Relaxed surfaces of CoPd7 (I4/mmm)

Miller indices refer to the conventional cell with roughly a = 3.9 Å, c = 15.7 Å. A slab's termination, or an adsorbate's site, needn't be the most stable one. Unless it was free, the lattice is the bulk crystal's, which may come from another functional.

A (114) slab (4 Co and 28 Pd atoms, net moment 18 μB), relaxed in RPBE:
32
Lattice="5.567 0 0 2.7835 9.6738 0 0 0 21.1922" pbc="T T F"
Pd 1.371 2.354 7.141
Pd 4.196 2.354 7.141
Pd 2.783 4.85 7.201
Pd 5.567 4.828 7.184
Pd 4.178 7.322 7.21
Pd 6.956 7.322 7.21
Pd 5.567 9.651 7.185
Co 5.567 0.02 7.367
Pd 1.401 0.769 9.444
Pd 4.166 0.769 9.444
Co 5.567 8.063 9.419
Pd 2.783 3.234 9.451
Pd 5.567 3.241 9.461
Pd 4.175 5.714 9.505
Pd 6.959 5.714 9.505
Pd 2.783 8.06 9.475
Pd 2.783 1.635 11.741
Pd 5.567 1.628 11.731
Pd 1.401 4.099 11.748
Pd 4.166 4.099 11.748
Pd 5.567 6.482 11.718
Pd 4.176 8.829 11.687
Pd 6.958 8.829 11.687
Co 2.783 6.479 11.773
Co 5.567 4.848 13.825
Pd 2.783 0.019 13.992
Pd 5.567 0.04 14.008
Pd 2.783 4.892 14.008
Pd 4.172 7.22 13.982
Pd 6.962 7.22 13.982
Pd 1.371 2.515 14.051
Pd 4.196 2.515 14.051

A (114) slab with H added as an adsorbate (4 Co, 1 H and 28 Pd atoms, net moment 16.8 μB), relaxed in RPBE with the first 16 atoms held:
33
Lattice="5.567 0 0 2.7835 9.6738 0 0 0 21.1922" pbc="T T F"
Pd 1.371 2.354 5.891
Pd 4.196 2.354 5.891
Pd 5.567 4.828 5.934
Pd 5.567 9.651 5.935
Pd 2.783 4.85 5.951
Pd 4.178 7.322 5.96
Pd 6.956 7.322 5.96
Co 5.567 0.02 6.117
Pd 1.401 0.769 8.194
Pd 4.166 0.769 8.194
Pd 2.783 3.234 8.201
Pd 5.567 3.241 8.211
Pd 2.783 8.06 8.225
Co 5.567 8.063 8.169
Pd 4.175 5.714 8.255
Pd 6.959 5.714 8.255
Pd 4.177 8.842 10.447
Pd 2.784 1.645 10.501
Pd 5.567 1.639 10.492
Pd 1.396 4.105 10.508
Pd 4.162 4.11 10.495
Co 2.781 6.486 10.525
Pd 5.569 6.494 10.468
Pd 6.962 8.843 10.45
Co 5.551 4.867 12.581
Pd 4.171 7.221 12.74
Pd 6.961 7.223 12.736
Pd 2.794 0.023 12.786
Pd 5.545 0.029 12.793
Pd 1.384 2.534 12.835
Pd 4.204 2.546 12.81
Pd 2.787 4.904 12.763
H 1.377 0.857 13.569

A (114) slab with H added as an adsorbate (4 Co, 1 H and 28 Pd atoms, net moment 16.9 μB), relaxed in RPBE with the first 16 atoms held:
33
Lattice="5.567 0 0 2.7835 9.6738 0 0 0 21.1922" pbc="T T F"
Pd 1.371 2.354 5.891
Pd 4.196 2.354 5.891
Pd 5.567 4.828 5.934
Pd 5.567 9.651 5.935
Pd 2.783 4.85 5.951
Pd 4.178 7.322 5.96
Pd 6.956 7.322 5.96
Co 5.567 0.02 6.117
Pd 1.401 0.769 8.194
Pd 4.166 0.769 8.194
Pd 2.783 3.234 8.201
Pd 5.567 3.241 8.211
Pd 2.783 8.06 8.225
Co 5.567 8.063 8.169
Pd 4.175 5.714 8.255
Pd 6.959 5.714 8.255
Pd 4.174 8.833 10.442
Pd 6.956 8.833 10.442
Pd 2.781 1.641 10.504
Pd 5.565 1.635 10.498
Pd 1.4 4.102 10.503
Pd 4.165 4.102 10.503
Co 2.782 6.477 10.53
Pd 5.565 6.484 10.473
Co 5.565 4.864 12.58
Pd 2.783 0.006 12.736
Pd 4.17 7.226 12.741
Pd 6.959 7.225 12.742
Pd 5.565 0.024 12.808
Pd 1.388 2.523 12.85
Pd 4.175 2.522 12.849
Pd 2.782 4.905 12.763
H 5.565 1.62 13.613

A (114) slab with H added as an adsorbate (4 Co, 1 H and 28 Pd atoms, net moment 16.7 μB), relaxed in RPBE with the first 16 atoms held:
33
Lattice="5.567 0 0 2.7835 9.6738 0 0 0 21.1922" pbc="T T F"
Pd 1.371 2.354 5.891
Pd 4.196 2.354 5.891
Pd 5.567 4.828 5.934
Pd 5.567 9.651 5.935
Pd 2.783 4.85 5.951
Pd 4.178 7.322 5.96
Pd 6.956 7.322 5.96
Co 5.567 0.02 6.117
Pd 1.401 0.769 8.194
Pd 4.166 0.769 8.194
Pd 2.783 3.234 8.201
Pd 5.567 3.241 8.211
Pd 2.783 8.06 8.225
Co 5.567 8.063 8.169
Pd 4.175 5.714 8.255
Pd 6.959 5.714 8.255
Pd 4.174 8.847 10.44
Pd 6.955 8.847 10.439
Pd 5.564 1.644 10.491
Pd 2.781 1.657 10.504
Pd 1.395 4.116 10.51
Pd 4.167 4.117 10.51
Co 2.781 6.492 10.516
Pd 5.565 6.5 10.458
Co 5.564 4.892 12.606
Pd 4.169 7.242 12.731
Pd 6.957 7.243 12.732
Pd 2.78 0.034 12.752
Pd 5.564 0.042 12.771
Pd 1.391 2.518 12.834
Pd 4.169 2.518 12.833
Pd 2.779 4.925 12.757
H 5.564 3.345 13.584

A (114) slab with OH added as an adsorbate (4 Co, 1 H, 1 O and 28 Pd atoms, net moment 17.5 μB), relaxed in RPBE with the first 16 atoms held:
34
Lattice="5.567 0 0 2.7835 9.6738 0 0 0 21.1922" pbc="T T F"
Pd 1.371 2.354 5.891
Pd 4.196 2.354 5.891
Pd 5.567 4.828 5.934
Pd 5.567 9.651 5.935
Pd 2.783 4.85 5.951
Pd 4.178 7.322 5.96
Pd 6.956 7.322 5.96
Co 5.567 0.02 6.117
Pd 1.401 0.769 8.194
Pd 4.166 0.769 8.194
Pd 2.783 3.234 8.201
Pd 5.567 3.241 8.211
Pd 2.783 8.06 8.225
Co 5.567 8.063 8.169
Pd 4.175 5.714 8.255
Pd 6.959 5.714 8.255
Pd 4.177 8.828 10.429
Pd 6.953 8.827 10.43
Pd 2.783 1.643 10.48
Pd 5.564 1.627 10.47
Pd 1.386 4.106 10.516
Pd 4.182 4.11 10.524
Co 2.781 6.476 10.506
Pd 5.565 6.468 10.487
Pd 2.779 0.025 12.74
Pd 2.771 4.9 12.722
Pd 4.156 7.256 12.713
Pd 6.963 7.257 12.719
Pd 5.562 0.035 12.754
Pd 1.379 2.476 12.779
Pd 4.18 2.476 12.785
Co 5.577 4.853 12.764
O 5.461 4.873 14.584
H 6.322 4.746 15.023
